Relaxed structures: Fm-3m SrO(100) on Fd-3m Ge(100)

5 cells of SrO(100) on 4 of Ge(100), with [031] along [011]; the film is strained by −1.7% and −1.7% in the plane and +1.1% along its normal. The learned potential PET-MAD placed the film on the substrate, for up to three pairs of terminations. DFT then relaxed up to 6 Å on each side of the interface, with the rest of the substrate held and the rest of the film rigid, and the same atoms of each slab alone.

The interface (64 Ge, 8 H, 35 O and 35 Sr atoms), relaxed in r2SCAN+rVV10:
142
Lattice="8.0016 0 0 0 8.0016 0 0 0 56" pbc="T T F"
H 1.194 2.016 7.551
H 2.812 2.007 7.556
H 5.195 2.016 7.551
H 6.813 2.007 7.556
H 1.194 6.016 7.551
H 2.812 6.008 7.556
H 5.195 6.016 7.551
H 6.813 6.008 7.556
Ge 0.005 2.009 8.495
Ge 4.006 2.009 8.495
Ge 0.005 6.01 8.495
Ge 4.006 6.01 8.495
Ge 0.003 0.008 9.873
Ge 4.004 0.008 9.873
Ge 0.003 4.009 9.873
Ge 4.004 4.009 9.873
Ge 2.004 0.005 11.282
Ge 6.004 0.005 11.282
Ge 2.004 4.005 11.282
Ge 6.004 4.005 11.282
Ge 2.001 2.005 12.703
Ge 6.002 2.005 12.703
Ge 2.001 6.005 12.703
Ge 6.002 6.005 12.703
Ge 0 2 14.12
Ge 4.001 2 14.12
Ge 0 6.001 14.12
Ge 4.001 6.001 14.12
Ge 0 0 15.534
Ge 4.001 0 15.534
Ge 0 4.001 15.534
Ge 4.001 4.001 15.534
Ge 2 0 16.949
Ge 6.001 0 16.949
Ge 2 4.001 16.949
Ge 6.001 4.001 16.949
Ge 2 2 18.363
Ge 6.001 2 18.363
Ge 2 6.001 18.363
Ge 6.001 6.001 18.363
Ge 0 2 19.778
Ge 4.001 2 19.778
Ge 0 6.001 19.778
Ge 4.001 6.001 19.778
Ge 0 0 21.192
Ge 4.001 0 21.192
Ge 0 4.001 21.192
Ge 4.001 4.001 21.192
Ge 2 0 22.607
Ge 6.001 0 22.607
Ge 2 4.001 22.607
Ge 6.001 4.001 22.607
Ge 2 2 24.021
Ge 6.001 2 24.021
Ge 2 6.001 24.021
Ge 6.001 6.001 24.021
Ge 4.021 2.007 25.407
Ge 3.988 6.005 25.378
Ge 7.992 2.001 25.514
Ge 7.999 6.006 25.502
Ge 4.086 4.025 26.778
Ge 4.065 7.99 26.777
Ge 7.986 4.013 26.978
Ge 7.988 7.996 26.989
Ge 2.098 4.054 28.255
Ge 2.091 7.867 28.278
Ge 5.937 4.027 28.397
Ge 5.92 7.984 28.385
Ge 2.989 1.964 29.145
Ge 5.408 2.006 29.701
Ge 2.526 5.936 29.749
Ge 5.173 6.014 29.804
O 5.651 6.056 31.594
Sr 0.2 5.242 32.307
Sr 6.508 0.57 32.413
Sr 4.842 3.576 32.459
Sr 1.68 2.063 32.559
Sr 3.203 6.927 32.574
O 7.307 2.917 32.684
O 2.508 4.439 32.72
O 0.831 7.666 32.69
O 4.066 1.228 32.764
O 6.465 0.434 35.102
O 1.674 2.067 35.149
Sr 7.283 2.886 35.119
O 4.895 3.725 35.105
Sr 2.464 4.472 35.144
O 0.035 5.292 35.111
O 3.32 6.856 35.127
Sr 0.859 7.67 35.136
Sr 4.089 1.287 35.168
Sr 5.691 6.074 35.252
Sr 6.482 0.477 37.747
O 4.082 1.278 37.747
Sr 1.681 2.078 37.747
O 7.283 2.878 37.747
Sr 4.882 3.678 37.747
O 2.482 4.478 37.747
Sr 0.081 5.278 37.747
O 5.682 6.079 37.747
Sr 3.282 6.879 37.747
O 0.881 7.679 37.747
O 6.482 0.477 40.35
Sr 4.082 1.278 40.35
O 1.681 2.078 40.35
Sr 7.283 2.878 40.35
O 4.882 3.678 40.35
Sr 2.482 4.478 40.35
O 0.081 5.278 40.35
Sr 5.682 6.079 40.35
O 3.282 6.879 40.35
Sr 0.881 7.679 40.35
Sr 6.482 0.477 42.954
O 4.082 1.278 42.954
Sr 1.681 2.078 42.954
O 7.283 2.878 42.954
Sr 4.882 3.678 42.954
O 2.482 4.478 42.954
Sr 0.081 5.278 42.954
O 5.682 6.079 42.954
Sr 3.282 6.879 42.954
O 0.881 7.679 42.954
O 6.481 0.477 45.553
Sr 4.081 1.277 45.557
O 1.68 2.078 45.553
Sr 7.282 2.878 45.557
O 4.88 3.678 45.553
Sr 2.481 4.478 45.557
O 0.08 5.278 45.553
Sr 5.682 6.078 45.557
O 3.28 6.878 45.553
Sr 0.881 7.678 45.557
Sr 6.481 0.475 48.137
O 4.081 1.272 48.058
Sr 1.68 2.075 48.137
O 7.281 2.873 48.058
Sr 4.881 3.675 48.137
O 2.48 4.473 48.058
Sr 0.08 5.276 48.137
O 5.681 6.073 48.058
Sr 3.281 6.876 48.137
O 0.88 7.674 48.058

The strained slab of Fm-3m SrO(100) alone (35 O and 35 Sr atoms), relaxed in r2SCAN+rVV10:
70
Lattice="8.0016 0 0 0 8.0016 0 0 0 28.8" pbc="T T F"
Sr 6.573 0.534 6.633
Sr 1.772 2.135 6.633
Sr 4.972 3.735 6.633
Sr 0.171 5.335 6.633
Sr 3.372 6.936 6.633
O 4.172 1.334 6.696
O 7.373 2.934 6.696
O 2.572 4.535 6.696
O 5.772 6.135 6.696
O 0.972 7.735 6.696
O 6.573 0.535 9.178
Sr 4.172 1.335 9.205
O 1.772 2.135 9.178
Sr 7.373 2.936 9.205
O 4.972 3.736 9.178
Sr 2.572 4.536 9.205
O 0.171 5.336 9.178
Sr 5.773 6.136 9.205
O 3.372 6.936 9.178
Sr 0.972 7.737 9.205
Sr 6.574 0.536 11.796
O 4.173 1.336 11.796
Sr 1.773 2.136 11.796
O 7.374 2.936 11.796
Sr 4.973 3.737 11.796
O 2.573 4.537 11.796
Sr 0.172 5.337 11.796
O 5.773 6.137 11.796
Sr 3.373 6.937 11.796
O 0.972 7.737 11.796
O 6.574 0.536 14.4
Sr 4.173 1.336 14.4
O 1.773 2.136 14.4
Sr 7.374 2.936 14.4
O 4.973 3.737 14.4
Sr 2.573 4.537 14.4
O 0.172 5.337 14.4
Sr 5.773 6.137 14.4
O 3.373 6.937 14.4
Sr 0.972 7.737 14.4
Sr 6.574 0.536 17.004
O 4.173 1.336 17.004
Sr 1.773 2.136 17.004
O 7.374 2.936 17.004
Sr 4.973 3.737 17.004
O 2.573 4.537 17.004
Sr 0.172 5.337 17.004
O 5.773 6.137 17.004
Sr 3.373 6.937 17.004
O 0.972 7.737 17.004
O 6.572 0.536 19.602
Sr 4.173 1.336 19.607
O 1.771 2.136 19.602
Sr 7.373 2.936 19.607
O 4.971 3.736 19.602
Sr 2.572 4.537 19.607
O 0.171 5.337 19.602
Sr 5.773 6.137 19.607
O 3.371 6.937 19.602
Sr 0.972 7.737 19.607
O 4.172 1.331 22.107
O 7.372 2.931 22.107
O 2.571 4.532 22.107
O 5.772 6.132 22.107
O 0.971 7.732 22.107
Sr 6.572 0.533 22.186
Sr 1.772 2.134 22.186
Sr 4.972 3.734 22.186
Sr 0.171 5.334 22.186
Sr 3.372 6.935 22.186
